Relaxed surfaces of K2MgSe2 (Ibam)

Miller indices refer to the conventional cell with roughly a = 6.9 Å, b = 13.1 Å, c = 6.8 Å. A slab's termination, or an adsorbate's site, needn't be the most stable one. Unless it was free, the lattice is the bulk crystal's, which may come from another functional.

A (110) slab (8 K, 4 Mg and 8 Se atoms), relaxed in r2SCAN+rVV10:
20
Lattice="6.5093 0 0 3.2546 7.4542 0 0 0 27.9417" pbc="T T F"
K 6.509 0.472 7.998
Se 3.255 0.497 8.925
K 6.509 4.643 9.687
Se 3.255 5.584 10.265
Mg 1.649 0.002 10.883
Mg 4.86 0.002 10.883
Se 6.509 1.923 11.397
K 3.255 2.871 11.97
Se 6.509 6.939 12.82
K 3.255 6.941 13.907
K 6.509 3.922 14.034
Se 3.255 3.925 15.122
K 3.255 0.538 15.971
Se 6.509 1.486 16.544
Mg 1.649 3.407 17.059
Mg 4.86 3.407 17.059
Se 6.509 5.279 17.677
K 3.255 6.22 18.255
Se 3.255 2.912 19.017
K 6.509 2.937 19.944

A (211) slab (16 K, 8 Mg and 16 Se atoms), relaxed in r2SCAN+rVV10:
40
Lattice="8.1337 0 0 0.2 12.2825 0 0 0 26.4785" pbc="T T F"
Se 2.041 11.782 7.949
K 6.428 5.469 8.175
Mg 7.947 10.783 8.204
K 3.853 2.013 8.5
Se 0.888 3.729 8.626
Se 7.296 8.461 8.677
K 4.496 10.046 8.931
Mg 0.62 1.287 9.308
K 1.876 6.881 9.3
Se 6.384 0.252 9.517
Se 4.383 4.829 10.684
Mg 1.994 3.821 10.906
K 0.697 10.638 11.372
Se 1.768 1.408 11.733
K 6.522 7.393 11.667
Se 3.368 8.878 11.748
K 6.836 2.903 11.755
K 4.737 12.029 12.242
Mg 3.3 6.401 12.433
Se 0.902 5.489 12.55
Se 6.912 9.908 13.928
Mg 4.514 8.995 14.045
K 3.077 3.367 14.237
K 0.778 0.211 14.724
Se 5.846 1.706 14.745
Se 4.446 6.518 14.73
K 1.292 8.003 14.811
K 7.117 4.758 15.106
Mg 5.82 11.576 15.572
Se 3.431 10.567 15.795
Se 1.23 2.862 16.962
Mg 6.994 1.827 17.171
K 5.938 8.515 17.178
K 3.318 5.351 17.547
Se 0.518 6.935 17.802
Se 6.926 11.667 17.852
K 3.761 1.101 17.979
Mg 8.001 4.613 18.275
K 1.386 9.927 18.303
Se 5.773 3.614 18.529

A (332) slab (24 K, 12 Mg and 24 Se atoms), relaxed in r2SCAN+rVV10:
60
Lattice="12.2841 0 0 4.909 14.077 0 0 0 26.22" pbc="T T F"
K 6.986 6.204 7.78
K 2.313 4.285 8.21
Mg 13.849 7.764 8.267
Se 3.904 6.992 8.357
Se 12.794 9.982 8.533
Se 8.552 8.762 8.831
Se 12.14 6.119 9.204
K 10.121 11.706 9.313
Mg 11.002 8.411 9.487
K 1.476 0.028 9.662
K 5.34 9.464 9.698
Mg 8.553 1.674 9.897
Se 7.33 3.829 9.947
K 14.441 12.246 9.936
Se 10.888 1.065 10.35
Se 3.2 2.446 10.664
Se 11.793 14.048 10.834
Mg 5.707 2.249 11.161
K 4.764 5.603 11.235
K 9.366 5.97 11.316
Mg 8.36 9.333 11.291
K 12.395 3.736 11.426
Se 7.284 11.694 11.535
K 13.819 7.952 11.62
Se 10.751 8.976 12.113
Se 15.567 10.553 12.487
Se 6.65 7.907 12.621
K 12.413 11.602 12.987
Mg 5.756 10.278 13.062
K 16.956 13.624 13.091
K 9.152 13.806 13.129
K 8.785 1.752 13.233
Mg 3.158 3.075 13.158
Se 2.264 5.446 13.599
Se 5.631 2.8 13.733
Se 10.448 4.377 14.107
K 7.379 5.401 14.6
Se 1.631 1.659 14.685
K 8.804 9.617 14.794
Mg 12.839 4.021 14.929
K 11.832 7.383 14.904
K 4.15 7.751 14.985
Mg 15.491 11.105 15.059
Se 14.314 13.382 15.386
Se 5.714 10.907 15.556
Se 10.31 12.288 15.87
K 6.758 1.108 16.284
Se 13.869 9.524 16.273
Mg 12.645 11.679 16.323
K 3.575 3.889 16.522
K 7.438 13.325 16.558
Mg 10.196 4.943 16.733
K 11.078 1.647 16.907
Se 9.058 7.235 17.016
Se 12.646 4.591 17.389
Se 8.404 3.372 17.687
Se 5.01 6.361 17.863
Mg 7.349 5.59 17.953
K 6.602 9.068 18.01
K 14.213 7.15 18.44

A (101) slab (12 K, 6 Mg and 12 Se atoms), relaxed in r2SCAN+rVV10:
30
Lattice="8.1337 0 0 -2.4046 7.7702 0 0 0 28.4635" pbc="T T F"
K -1.143 6.202 7.917
Se 1.302 4.213 8.007
Se 6.321 0.089 8.443
Mg 3.303 5.471 8.427
K 3.509 1.848 8.607
K -0.501 2.642 10.036
Se 4.888 4.451 10.205
Mg 5.004 7.011 10.599
Se 1.697 0.114 10.824
K 1.675 5.74 11.264
K 3.906 2.119 12.522
Se 3.957 7.742 12.837
Mg 0.619 0.925 13.014
Se 0.763 3.46 13.347
K 6.166 5.202 13.374
Se 1.841 0.072 15.117
K 2.168 6.101 15.09
Mg 1.986 2.608 15.449
Se 4.377 3.561 15.626
K 6.832 1.413 15.941
K -1.475 5.563 17.2
Se 0.908 3.418 17.639
Mg 3.329 4.292 17.865
Se 3.445 6.852 18.259
K 3.105 0.89 18.428
K 7.229 1.685 19.857
Se 4.417 3.443 20.021
Mg 5.031 5.832 20.036
K 1.343 5.101 20.547
Se -1.102 7.09 20.456

A (011) slab (12 K, 6 Mg and 12 Se atoms), relaxed in r2SCAN+rVV10:
30
Lattice="7.1294 0 0 -3.5647 7.311 0 0 0 31.8086" pbc="T T F"
Se 5.65 1.275 7.805
K 2.367 1.69 7.794
Mg 3.133 6.659 8.775
K -1.062 4.074 9.191
Se 2.208 4.444 9.477
Se -2.114 7.015 10.487
K 4.575 0.375 11.006
Mg 3.62 5.089 11.508
K 1.159 2.609 12.084
Se 5.09 3.199 12.445
Se 2.187 5.683 13.575
K -1.092 6.102 13.853
Mg 3.58 3.708 14.455
K 6.012 1.254 15.076
Se 2.157 1.71 15.241
Se 4.972 4.219 16.568
K 1.117 4.675 16.733
Mg 3.549 2.221 17.354
K -2.472 7.137 17.956
Se 4.943 0.246 18.234
Se 2.039 2.73 19.364
K -1.159 3.319 19.725
Mg 3.509 0.84 20.301
K 2.554 5.554 20.803
Se -1.45 6.225 21.321
Se 4.922 1.484 22.332
K 1.062 1.855 22.618
Mg 0.431 6.58 23.034
K 4.762 4.239 24.015
Se 1.479 4.654 24.004
